Relaxed structures from a DFT study of these cases:
- an In vacancy with added H near the interface of amorphous Al2O3 on amorphous In3GaZn2O8
- an In vacancy near the interface of amorphous Al2O3 on amorphous In3GaZn2O8

They can include metastable forms and reference structures, such as a clean host or a free molecule. Learned potentials proposed many of the starting structures, and made any amorphous part.

A periodic cell (Al52Ga10HIn29O158Zn20, charge +1, net moment 1 μB), relaxed in r2SCAN:
270
Lattice="11 0 0 0 11 0 0 0 26.1985" pbc="T T T"
O 0.364 10.137 0.209
In 8.309 3.515 0.305
O 7.525 9.459 0.256
In 2.54 3.761 0.62
O 5.583 7.119 0.636
Zn 6.893 0.211 0.839
Zn 3.565 0.388 0.781
O 9.254 5.19 1.009
Ga 5.736 5.231 1.067
In 3.503 7.47 1.111
In 9.402 9.178 1.083
O 5.957 3.188 1.17
O 1.354 7.789 1.187
O 3.854 5.219 1.441
In 0.103 6.089 1.41
Zn 0.042 2.483 1.586
O 9.172 2.275 1.707
O 3.284 9.719 1.749
O 3.292 2.071 1.949
Zn 1.343 9.766 1.957
O 1.044 4.002 2.296
O 9.438 7.533 2.4
O 5.837 0.153 2.477
O 0.858 0.84 2.567
O 8.83 10.583 2.558
Zn 8.452 5.768 2.677
In 5.317 2.165 2.831
O 6.525 5.62 2.799
O 3.952 7.299 3.186
Zn 4.079 5.208 3.426
Ga 10.308 0.159 3.484
Ga 2.319 1.583 3.493
Zn 8.838 2.799 3.498
O 0.574 6.551 3.62
O 0.223 9.495 3.634
In 4.27 9.51 3.585
O 7.151 2.027 3.995
O 9.421 4.556 4.031
Ga 10.204 7.776 4.089
In 7.245 10.746 4.143
O 6.141 8.972 4.231
O 3.536 0.422 4.323
O 4.692 3.568 4.272
In 0.63 4.475 4.325
Zn 2.318 7.163 4.299
O 10.061 1.592 4.578
In 6.37 6.929 4.551
O 2.629 5.322 4.847
O 1.763 2.612 4.932
O 8.528 7.163 4.986
O 2.897 8.783 5.229
Zn 1.139 9.569 5.381
O 8.881 10.236 5.493
In 6.299 2.951 5.67
O 6.823 5.077 5.813
O 10.846 8.134 5.897
O 6.332 0.526 6.021
In 8.952 5.09 6.046
Zn 4.298 0.519 6.095
In 3.155 3.898 6.182
O 5.018 6.992 6.186
O 0.096 4.899 6.339
In 9.165 1.101 6.396
Zn 1.155 1.641 6.557
O 4.524 2.39 6.68
In 8.882 8.465 6.737
O 8.119 3.006 6.784
O 1.192 10.713 6.901
Zn 0.388 6.628 7.096
In 3.805 8.302 7.134
Zn 5.772 5.668 7.342
O 10.563 2.03 7.565
O 9.331 6.503 7.665
O 7.132 8.784 7.748
O 4.277 10.312 7.718
O 2.136 2.862 7.786
O 1.775 7.82 7.947
In 6.424 10.781 8.007
O 4.178 4.759 8.085
O 8.403 0.497 8.334
Ga 0.992 9.536 8.27
In 4.065 2.657 8.742
In 8.018 2.566 8.834
O 10.222 9.264 8.829
O 6.043 1.831 9.007
In 0.42 3.094 9.09
Zn 8.595 5.659 9.23
O 6.529 5.89 9.171
O 4.32 7.865 9.288
In 6.568 8.008 9.582
O 9.386 3.933 9.681
O 1.907 9.737 9.906
Zn 2.309 7.615 9.996
In 4.058 10.126 10.009
In 9.368 0.047 10.114
O 3.4 1.196 10.126
In 4.551 5.545 10.074
O 6.165 10.015 10.096
Ga 10.153 8.135 10.341
O 10.886 1.42 10.377
O 1.862 3.792 10.445
O 8.51 7.277 10.405
O 0.48 6.929 10.526
Zn 1.562 0.537 10.697
O 4.655 3.52 10.734
O 8.017 1.633 10.878
Zn 6.025 1.962 11.004
O 3.081 6.326 11.323
Ga 3.093 2.769 11.546
O 9.938 9.604 11.508
In 1.25 5.367 11.754
O 5.98 6.639 11.782
In 9.288 2.869 11.895
Zn 8.141 6.391 12.116
O 3.895 9.792 12.125
O 2.1 1.413 12.351
O 10.87 3.967 12.443
O 8.04 4.567 12.501
O 5.305 1.599 12.751
O 3.097 4.005 13.046
O 5.517 6.912 12.997
Zn 5.214 10.716 13.071
O 8.459 7.91 13.238
O 10.034 1.394 13.336
Ga 9.898 9.118 13.308
Zn 3.712 5.815 13.534
O 0.56 8.388 13.564
In 2.485 9.385 13.564
Ga 0.851 1.393 13.664
H 2.656 3.614 13.825
O 0.981 5.634 13.945
O 2.92 7.443 14.14
Al 0.022 4.209 14.18
Al 7.733 4.355 14.236
Ga 5.839 2.458 14.278
O 7.705 2.536 14.383
O 5.832 4.309 14.381
O 1.351 10.878 14.533
O 6.251 10.228 14.573
O 1.023 2.88 14.746
In 7.036 8.263 14.65
Al 0.977 7.142 14.816
O 9.488 4.552 14.946
O 9.423 9.999 14.855
In 9.088 1.129 15.227
O 7.453 5.899 15.248
O 3.893 5.716 15.729
O 10.261 7.296 15.654
O 3.105 9.369 15.7
O 5.219 1.584 15.829
Al 5.664 5.522 15.848
O 5.546 7.492 15.9
Al 9.096 6.009 15.98
Al 3.541 7.584 15.953
Al 6.077 -0.001 16.185
Al 1.826 10.464 16.248
Al 9.778 8.935 16.263
O 2.931 3.454 16.432
O 1.818 6.855 16.351
Al 1.234 2.627 16.581
O 8.077 8.403 16.591
O 7.718 0.441 16.711
O 10.348 2.077 16.661
Al 2.362 5.146 16.673
O 2.001 1.073 16.875
O 0.295 9.669 16.93
Al 4.488 2.845 16.96
O 0.578 4.301 17.046
O 5.72 4.17 17.105
O 5.5 9.76 17.308
Al 9.751 3.563 17.461
O 8.909 5.153 17.493
Al 6.516 8.104 17.488
O 7.989 2.912 17.836
O 3.845 7.728 17.861
O 6.694 6.367 18.049
Al 7.218 4.559 18.084
O 2.597 10.212 18.222
Al 7.854 1.233 18.313
Al 4.111 9.382 18.337
O 4.202 1.952 18.428
O 2.531 5.274 18.444
Al 2.51 1.078 18.706
Al 0.826 9.584 18.674
O 1.389 2.546 18.764
Al 2.687 6.935 18.936
Al 1.095 4.364 19.088
O 6.444 0.569 19.168
O 10.163 3.471 19.241
O 1.315 7.976 19.196
O 6.809 8.549 19.232
O 9.296 0.857 19.313
O 10.14 9.072 19.286
Al 10.858 1.828 19.54
O 0.01 5.726 19.505
O 0.777 0.189 19.551
Al 7.219 6.833 19.728
O 7.503 4.709 19.891
Al 5.043 1.516 19.955
Al 9.402 5.025 20.044
Al 10.654 7.426 19.951
O 8.916 6.808 20.119
O 4.524 9.364 20.135
Al 6.371 9.983 20.292
Al 9.455 10.344 20.257
O 3.325 0.867 20.405
O 3.44 6.773 20.526
O 5.872 2.83 20.937
O 1.847 4.286 20.877
O 5.934 6.396 20.896
O 7.956 10.211 21.09
O 0.427 1.898 21.27
Al 6.119 4.64 21.295
Al 4.814 7.763 21.286
O 5.541 0.357 21.408
Al 0.939 0.184 21.458
Al 3.772 10.464 21.499
Al 2.949 5.483 21.612
O 2.057 9.819 21.562
O 9.777 4.65 21.745
O 0.145 7.423 21.661
O 10.393 10.408 21.738
O 6.159 8.774 21.962
Al 1.383 3.082 22.081
O 4.359 4.565 22.197
Al 6.417 1.7 22.264
Al 1.699 8.148 22.403
Al 0.152 5.756 22.572
O 3.629 8.279 22.581
O 8.112 2.146 22.696
Al 7.56 9.507 22.658
O 7.155 4.774 22.823
O 1.933 6.309 22.787
Al 8.712 3.872 22.917
O 2.775 2.384 22.976
O 0.707 4.06 23.321
O 3.95 10.886 23.328
O 0.984 0.421 23.449
Al 10.462 9.99 23.439
Al 4.122 3.4 23.514
O 8.994 8.863 23.48
O 7.02 10.979 23.642
O 5.562 2.364 23.69
Al 2.625 0.861 23.888
O 0.754 8.807 23.881
O 10.13 5.95 23.999
O 5.012 6.403 24.091
Al 8.34 1.218 24.24
Al 6.556 5.712 24.231
Al 4.122 7.857 24.208
Al 5.367 10.739 24.387
Al 9.299 7.375 24.476
O 9.789 0.282 24.578
O 9.291 3.49 24.562
O 7.581 7.061 24.838
O 5.362 9.037 24.832
Al 10.987 4.079 24.911
O 3.993 3.392 25.298
Al 0.477 0.704 25.355
O 2.81 8.036 25.36
O 2.306 0.741 25.576
Al 5.662 2.581 25.608
O 6.573 4.56 25.58
Al 1.02 8.45 25.648
O 7.427 1.753 25.663
O 5.157 0.74 25.848
O 0.368 2.449 25.823
Al 6.548 8.157 25.822
O 10.253 7.844 25.876
O 1.042 5.031 25.992

A periodic cell (Al52Ga10HIn29O158Zn20, charge +3, net moment 1 μB), relaxed in HSE06:
270
Lattice="11 0 0 0 11 0 0 0 26.1985" pbc="T T T"
O 0.311 10.07 0.219
O 7.524 9.491 0.254
In 8.257 3.559 0.372
In 2.581 3.794 0.643
O 5.531 7.186 0.606
Zn 6.904 0.255 0.785
Zn 3.587 0.378 0.773
O 9.238 5.201 1.04
Ga 5.735 5.311 1.05
O 5.984 3.25 1.146
In 3.474 7.494 1.115
In 9.379 9.119 1.05
O 1.32 7.733 1.162
O 3.861 5.252 1.436
In 0.099 6.041 1.405
Zn 0.062 2.511 1.59
O 9.198 2.303 1.706
O 3.265 9.704 1.753
O 3.295 2.089 1.928
Zn 1.33 9.716 1.947
O 1.046 4.053 2.298
O 5.832 0.205 2.426
O 9.448 7.541 2.41
O 0.861 0.858 2.518
O 8.84 10.551 2.543
Zn 8.454 5.79 2.707
In 5.346 2.202 2.775
O 6.518 5.687 2.778
O 3.916 7.3 3.188
Ga 10.327 0.173 3.395
Zn 4.061 5.204 3.425
Ga 2.31 1.597 3.461
Zn 8.868 2.792 3.51
O 0.221 9.511 3.634
In 4.234 9.495 3.587
O 0.56 6.567 3.66
O 7.162 2.054 3.951
O 9.424 4.559 4.047
Ga 10.194 7.8 4.101
O 6.123 8.984 4.146
In 7.237 10.751 4.057
O 4.684 3.546 4.229
O 3.412 0.36 4.303
In 0.628 4.503 4.341
Zn 2.311 7.151 4.322
In 6.367 6.962 4.528
O 10.061 1.528 4.57
O 1.746 2.627 4.899
O 2.639 5.314 4.883
O 8.501 7.185 4.998
O 2.899 8.767 5.261
Zn 1.145 9.575 5.369
In 6.289 2.962 5.607
O 8.706 10.232 5.598
O 6.222 0.524 5.843
O 6.809 5.065 5.783
O 10.787 8.183 5.921
Zn 4.22 0.562 6.023
In 8.92 5.1 6.037
In 3.138 3.874 6.195
O 5.145 7.111 6.241
O 0.051 4.913 6.344
In 9.174 1.093 6.382
Zn 1.122 1.642 6.52
O 4.539 2.394 6.655
O 8.059 2.944 6.785
In 8.809 8.455 6.769
O 1.14 10.714 6.892
Zn 0.34 6.65 7.06
In 3.834 8.356 7.133
Zn 5.748 5.649 7.312
O 10.539 2.042 7.55
O 9.256 6.507 7.668
O 4.33 10.377 7.694
O 2.135 2.815 7.756
In 6.443 10.829 7.751
O 1.765 7.829 7.909
O 7.194 8.911 8.017
O 4.186 4.695 8.057
Ga 0.933 9.522 8.234
O 8.399 0.466 8.336
In 4.055 2.554 8.706
In 7.997 2.501 8.83
O 10.195 9.229 8.881
O 6.037 1.653 8.998
In 0.402 3.099 9.056
O 6.485 5.844 9.148
Zn 8.556 5.629 9.239
O 4.425 8.115 9.238
O 9.321 3.885 9.671
In 6.517 7.922 9.679
Zn 2.143 7.584 9.884
O 1.834 9.727 9.861
In 3.977 10.092 9.958
In 9.462 0.018 10.068
O 3.392 1.108 10.074
In 4.554 5.393 10.059
O 10.889 1.428 10.357
O 1.835 3.73 10.383
Ga 10.098 8.073 10.383
O 8.448 7.219 10.476
Zn 1.561 0.547 10.639
O 0.412 6.891 10.643
H 6.772 10.568 10.634
O 4.655 3.392 10.677
O 6.127 9.867 10.786
O 8.036 1.563 10.88
Zn 6.029 1.976 11.01
O 3.052 6.366 10.988
O 9.896 9.559 11.547
Ga 3.031 2.782 11.556
O 5.943 6.587 11.665
In 1.432 5.315 11.816
In 9.303 2.868 11.881
O 3.745 9.7 12.091
Zn 8.091 6.318 12.19
O 2.116 1.333 12.336
O 10.855 4.022 12.434
O 7.991 4.481 12.563
O 5.418 1.348 12.706
O 5.079 6.79 12.704
O 2.915 4.096 12.831
Zn 5.337 10.432 12.872
O 10.062 1.391 13.328
Ga 9.913 9.076 13.326
O 8.538 7.789 13.381
O 5.306 7.854 13.368
In 2.35 9.593 13.486
Ga 0.877 1.495 13.64
O 0.631 8.398 13.707
O 0.939 5.719 14.004
Ga 5.941 2.16 14.23
Al 0.002 4.261 14.16
O 5.747 3.986 14.283
Al 7.605 4.257 14.278
Zn 3.873 4.473 14.35
O 7.755 2.454 14.477
O 6.261 10.264 14.594
O 1.336 10.975 14.586
In 7.14 8.394 14.737
O 0.948 2.918 14.774
O 9.428 9.956 14.872
O 9.448 4.562 14.956
Al 0.722 7.126 14.957
In 9.175 1.112 15.237
O 7.323 5.815 15.315
O 3.048 9.212 15.469
O 4.059 5.862 15.807
O 10.166 7.283 15.815
O 5.251 1.545 15.87
Al 9.002 5.949 15.988
Al 3.661 7.649 16.14
O 5.609 7.69 16.056
Al 6.119 0.012 16.221
O 1.941 6.905 16.18
Al 1.891 10.478 16.247
O 3.055 3.569 16.264
Al 5.792 5.845 16.377
Al 9.775 8.988 16.355
Al 1.241 2.645 16.551
O 7.779 0.407 16.727
O 10.395 2.07 16.703
Al 2.337 5.191 16.686
O 8.085 8.504 16.681
O 2.104 1.13 16.828
Al 4.558 2.857 16.937
O 0.341 9.682 16.905
O 0.649 4.348 17
O 5.757 4.184 17.174
O 5.478 9.843 17.383
Al 9.766 3.55 17.454
O 8.885 5.124 17.519
Al 6.553 8.273 17.568
O 8.033 2.866 17.858
O 3.836 7.782 17.948
O 6.633 6.396 17.976
Al 7.257 4.447 18.139
O 2.626 10.217 18.089
Al 7.894 1.193 18.329
O 4.233 2.031 18.427
O 2.541 5.337 18.431
Al 4.129 9.441 18.444
Al 2.557 1.132 18.677
O 1.434 2.593 18.707
Al 0.844 9.622 18.654
Al 2.69 6.962 19.033
Al 1.111 4.39 19.103
O 6.469 0.583 19.175
O 10.222 3.499 19.204
O 1.328 8.02 19.178
O 10.15 9.111 19.232
O 9.347 0.857 19.305
O 6.796 8.544 19.294
O 0.033 5.773 19.438
O 0.854 0.225 19.493
Al 10.902 1.839 19.5
Al 7.203 6.798 19.73
O 7.502 4.77 19.878
Al 10.655 7.46 19.918
Al 5.085 1.556 19.964
Al 9.433 5.062 19.981
O 8.921 6.832 20.026
O 4.526 9.38 20.186
O 3.371 0.866 20.342
Al 9.459 10.351 20.252
Al 6.37 10.008 20.354
O 3.431 6.79 20.597
O 1.84 4.323 20.887
O 5.92 6.407 20.901
O 5.9 2.863 20.96
O 7.97 10.239 21.089
O 0.469 1.911 21.22
Al 0.957 0.203 21.446
O 5.559 0.403 21.401
Al 6.104 4.654 21.358
Al 4.827 7.774 21.373
O 2.074 9.847 21.534
Al 3.785 10.51 21.504
O 9.829 4.659 21.645
O 0.142 7.452 21.623
Al 2.924 5.505 21.683
O 10.419 10.414 21.701
O 6.164 8.829 21.987
Al 1.351 3.111 22.082
O 4.34 4.582 22.232
Al 6.494 1.72 22.31
Al 1.683 8.179 22.404
Al 0.089 5.785 22.541
O 3.595 8.315 22.603
O 8.151 2.319 22.698
Al 7.55 9.611 22.688
O 7.164 4.874 22.841
O 1.861 6.324 22.817
O 2.732 2.419 23.003
Al 8.8 4.12 22.989
O 0.625 4.065 23.323
O 3.956 10.948 23.297
O 0.981 0.431 23.408
Al 10.448 10.036 23.416
Al 4.112 3.396 23.524
O 8.977 8.933 23.475
O 7.016 0.116 23.583
O 5.561 2.398 23.693
O 9.79 5.911 23.77
Al 2.607 0.864 23.88
O 0.726 8.83 23.864
O 4.996 6.5 24.031
Al 6.525 5.799 24.233
Al 4.106 7.944 24.233
Al 8.509 1.514 24.262
Al 9.222 7.407 24.417
Al 5.385 10.843 24.35
O 9.811 0.343 24.561
O 9.329 3.384 24.606
O 7.524 7.154 24.838
O 5.342 9.14 24.827
Al 0.064 3.847 24.954
O 3.988 3.41 25.302
Al 0.493 0.61 25.376
O 2.783 8.054 25.368
O 2.308 0.6 25.551
Al 5.669 2.616 25.594
O 6.571 4.654 25.582
Al 0.986 8.418 25.626
O 7.436 1.824 25.657
O 5.162 0.796 25.837
O 0.442 2.336 25.848
O 10.237 7.776 25.804
Al 6.505 8.237 25.817
O 1.002 4.94 25.975

A periodic cell (Al52Ga10HIn29O158Zn20, charge +3, net moment 1 μB), relaxed in HSE06:
270
Lattice="11 0 0 0 11 0 0 0 26.1985" pbc="T T T"
O 0.314 10.069 0.213
O 7.529 9.49 0.25
In 8.252 3.555 0.379
O 5.524 7.18 0.598
In 2.574 3.777 0.655
Zn 6.924 0.256 0.795
Zn 3.591 0.367 0.771
O 9.234 5.196 1.036
In 9.385 9.124 1.046
Ga 5.729 5.304 1.051
In 3.468 7.485 1.115
O 5.984 3.238 1.152
O 1.319 7.732 1.157
O 3.856 5.242 1.437
In 0.095 6.038 1.397
Zn 0.059 2.468 1.605
O 9.19 2.289 1.701
O 3.266 9.697 1.753
O 3.295 2.068 1.933
Zn 1.329 9.725 1.947
O 1.046 4.015 2.293
O 5.845 0.187 2.43
O 9.459 7.53 2.383
O 0.861 0.826 2.549
O 8.844 10.547 2.539
Zn 8.454 5.783 2.71
In 5.343 2.182 2.781
O 6.517 5.681 2.771
O 3.925 7.289 3.184
Ga 10.314 0.141 3.444
Zn 4.062 5.184 3.425
Ga 2.322 1.57 3.472
Zn 8.863 2.771 3.508
O 0.567 6.537 3.633
O 0.226 9.484 3.632
In 4.236 9.482 3.585
O 7.157 2.03 3.962
O 9.423 4.539 4.037
Ga 10.209 7.776 4.071
In 7.236 10.741 4.075
O 4.688 3.531 4.232
O 6.115 8.981 4.191
O 3.474 0.366 4.307
In 0.624 4.476 4.329
Zn 2.315 7.129 4.312
In 6.352 6.944 4.524
O 10.065 1.535 4.581
O 1.746 2.599 4.904
O 2.63 5.29 4.869
O 8.503 7.153 4.95
O 2.888 8.754 5.245
Zn 1.134 9.549 5.378
O 8.794 10.222 5.514
In 6.294 2.94 5.622
O 6.808 5.049 5.77
O 6.31 0.527 5.936
O 10.794 8.14 5.896
Zn 4.287 0.537 6.035
In 8.92 5.068 6.028
In 3.129 3.847 6.18
O 5.08 7.035 6.204
O 0.055 4.881 6.337
In 9.139 1.08 6.378
Zn 1.103 1.621 6.522
O 4.535 2.383 6.657
In 8.812 8.436 6.686
O 8.081 2.965 6.782
O 1.143 10.693 6.894
Zn 0.332 6.622 7.054
In 3.83 8.332 7.108
Zn 5.726 5.602 7.29
O 10.523 1.998 7.57
O 9.263 6.492 7.644
O 4.322 10.344 7.685
O 2.123 2.8 7.756
O 7.161 8.835 7.837
O 1.746 7.818 7.907
In 6.429 10.8 7.881
O 4.159 4.687 8.066
Ga 0.931 9.517 8.246
O 8.391 0.46 8.339
In 4.045 2.559 8.71
In 8.005 2.511 8.824
O 10.194 9.243 8.892
O 6.043 1.736 9
In 0.399 3.092 9.046
O 6.493 5.792 9.122
Zn 8.58 5.619 9.22
O 4.419 8.053 9.208
In 6.541 7.877 9.531
O 9.339 3.883 9.677
Zn 2.12 7.551 9.861
O 1.834 9.711 9.882
In 3.968 10.056 9.938
In 4.537 5.412 10.05
In 9.46 0.035 10.068
O 3.411 1.082 10.057
O 6.164 9.944 10.244
O 10.902 1.429 10.371
O 1.816 3.748 10.387
O 8.433 7.227 10.442
Ga 10.083 8.085 10.379
Zn 1.585 0.567 10.624
O 4.627 3.407 10.699
O 0.388 6.894 10.652
H 6.702 10.507 10.808
O 8.037 1.575 10.889
Zn 6.015 1.985 11
O 3.036 6.378 11.004
Ga 3.012 2.827 11.566
O 5.933 6.591 11.637
O 9.867 9.566 11.551
In 1.408 5.331 11.825
In 9.304 2.881 11.878
O 3.775 9.735 12.119
Zn 8.061 6.341 12.161
O 2.134 1.357 12.333
O 10.855 4.021 12.454
O 8.001 4.508 12.568
O 5.454 1.371 12.733
O 5.101 6.816 12.691
O 2.892 4.124 12.854
Zn 5.13 10.546 13.138
O 10.064 1.396 13.332
O 5.356 7.894 13.328
Ga 9.885 9.086 13.325
O 8.512 7.804 13.373
In 2.305 9.555 13.457
Ga 0.882 1.504 13.63
O 0.601 8.389 13.703
O 0.931 5.727 14.021
Al 0.004 4.265 14.178
Ga 5.968 2.203 14.258
O 5.759 4.022 14.292
Al 7.624 4.291 14.283
Zn 3.881 4.502 14.347
O 7.774 2.489 14.498
O 1.345 10.973 14.563
In 7.126 8.398 14.745
O 6.247 10.281 14.661
O 0.945 2.914 14.781
O 9.417 9.968 14.875
O 9.451 4.582 14.974
Al 0.708 7.131 14.972
In 9.187 1.128 15.244
O 7.327 5.839 15.328
O 3.049 9.212 15.442
O 4.055 5.872 15.811
O 10.158 7.301 15.828
O 5.263 1.568 15.884
Al 9.001 5.967 16.006
Al 3.656 7.656 16.145
O 5.6 7.7 16.064
O 1.935 6.918 16.188
Al 1.893 10.484 16.232
Al 6.129 0.041 16.28
O 3.051 3.579 16.272
Al 5.79 5.855 16.384
Al 9.765 9.006 16.362
Al 1.246 2.651 16.558
O 7.798 0.424 16.746
O 10.399 2.077 16.717
Al 2.329 5.199 16.689
O 8.075 8.52 16.686
O 2.109 1.132 16.818
Al 4.553 2.876 16.949
O 0.341 9.694 16.895
O 0.643 4.359 16.992
O 5.756 4.197 17.182
O 5.473 9.85 17.406
Al 9.775 3.567 17.457
O 8.889 5.139 17.535
Al 6.548 8.28 17.578
O 8.04 2.883 17.865
O 6.632 6.405 17.981
O 3.831 7.786 17.952
Al 7.259 4.459 18.147
O 2.626 10.217 18.077
Al 7.907 1.214 18.345
O 4.233 2.037 18.431
O 2.536 5.342 18.434
Al 4.121 9.442 18.456
Al 0.845 9.631 18.646
Al 2.558 1.132 18.674
O 1.44 2.6 18.697
Al 2.686 6.965 19.039
Al 1.112 4.395 19.116
O 6.473 0.596 19.171
O 10.233 3.508 19.207
O 1.328 8.03 19.177
O 10.149 9.12 19.224
O 9.354 0.869 19.318
O 6.799 8.549 19.302
O 0.036 5.783 19.439
O 0.861 0.233 19.486
Al 10.909 1.846 19.498
Al 7.205 6.804 19.739
O 7.505 4.779 19.884
Al 10.657 7.469 19.919
Al 5.087 1.561 19.968
Al 9.436 5.072 19.984
O 8.924 6.841 20.031
O 4.525 9.38 20.192
O 3.375 0.864 20.337
Al 9.46 10.355 20.254
Al 6.37 10.011 20.359
O 3.429 6.791 20.602
O 1.84 4.325 20.891
O 5.918 6.408 20.904
O 5.904 2.866 20.963
O 7.972 10.245 21.09
O 0.476 1.915 21.216
Al 0.961 0.207 21.45
O 5.562 0.406 21.398
Al 6.104 4.656 21.366
Al 4.827 7.774 21.382
O 2.076 9.85 21.531
Al 3.787 10.512 21.507
O 9.835 4.662 21.644
O 0.145 7.457 21.624
Al 2.925 5.507 21.689
O 10.424 10.414 21.698
O 6.166 8.832 21.987
Al 1.351 3.113 22.088
O 4.34 4.581 22.235
Al 6.498 1.72 22.317
Al 1.685 8.183 22.406
Al 0.089 5.788 22.544
O 3.595 8.32 22.607
O 8.154 2.325 22.7
Al 7.55 9.615 22.69
O 7.165 4.877 22.845
O 1.859 6.326 22.82
O 2.735 2.422 23.003
Al 8.806 4.13 22.994
O 0.622 4.065 23.329
O 3.961 10.951 23.297
O 0.987 0.437 23.402
Al 10.447 10.034 23.415
Al 4.113 3.397 23.531
O 8.976 8.932 23.472
O 7.013 0.118 23.579
O 5.562 2.4 23.695
O 9.78 5.91 23.764
Al 2.612 0.867 23.88
O 0.73 8.836 23.862
O 4.996 6.5 24.016
Al 6.522 5.797 24.238
Al 4.108 7.943 24.235
Al 8.521 1.528 24.265
Al 9.217 7.406 24.417
Al 5.389 10.842 24.355
O 9.815 0.345 24.555
O 9.332 3.381 24.609
O 7.521 7.152 24.841
O 5.345 9.138 24.827
Al 0.068 3.838 24.963
O 3.984 3.402 25.308
Al 0.498 0.606 25.372
O 2.783 8.051 25.365
O 2.313 0.594 25.549
Al 5.668 2.611 25.599
O 6.561 4.649 25.583
Al 0.988 8.418 25.625
O 7.438 1.822 25.655
O 5.166 0.793 25.841
O 10.239 7.776 25.794
Al 6.505 8.236 25.822
O 0.446 2.327 25.855
O 1.003 4.936 25.977
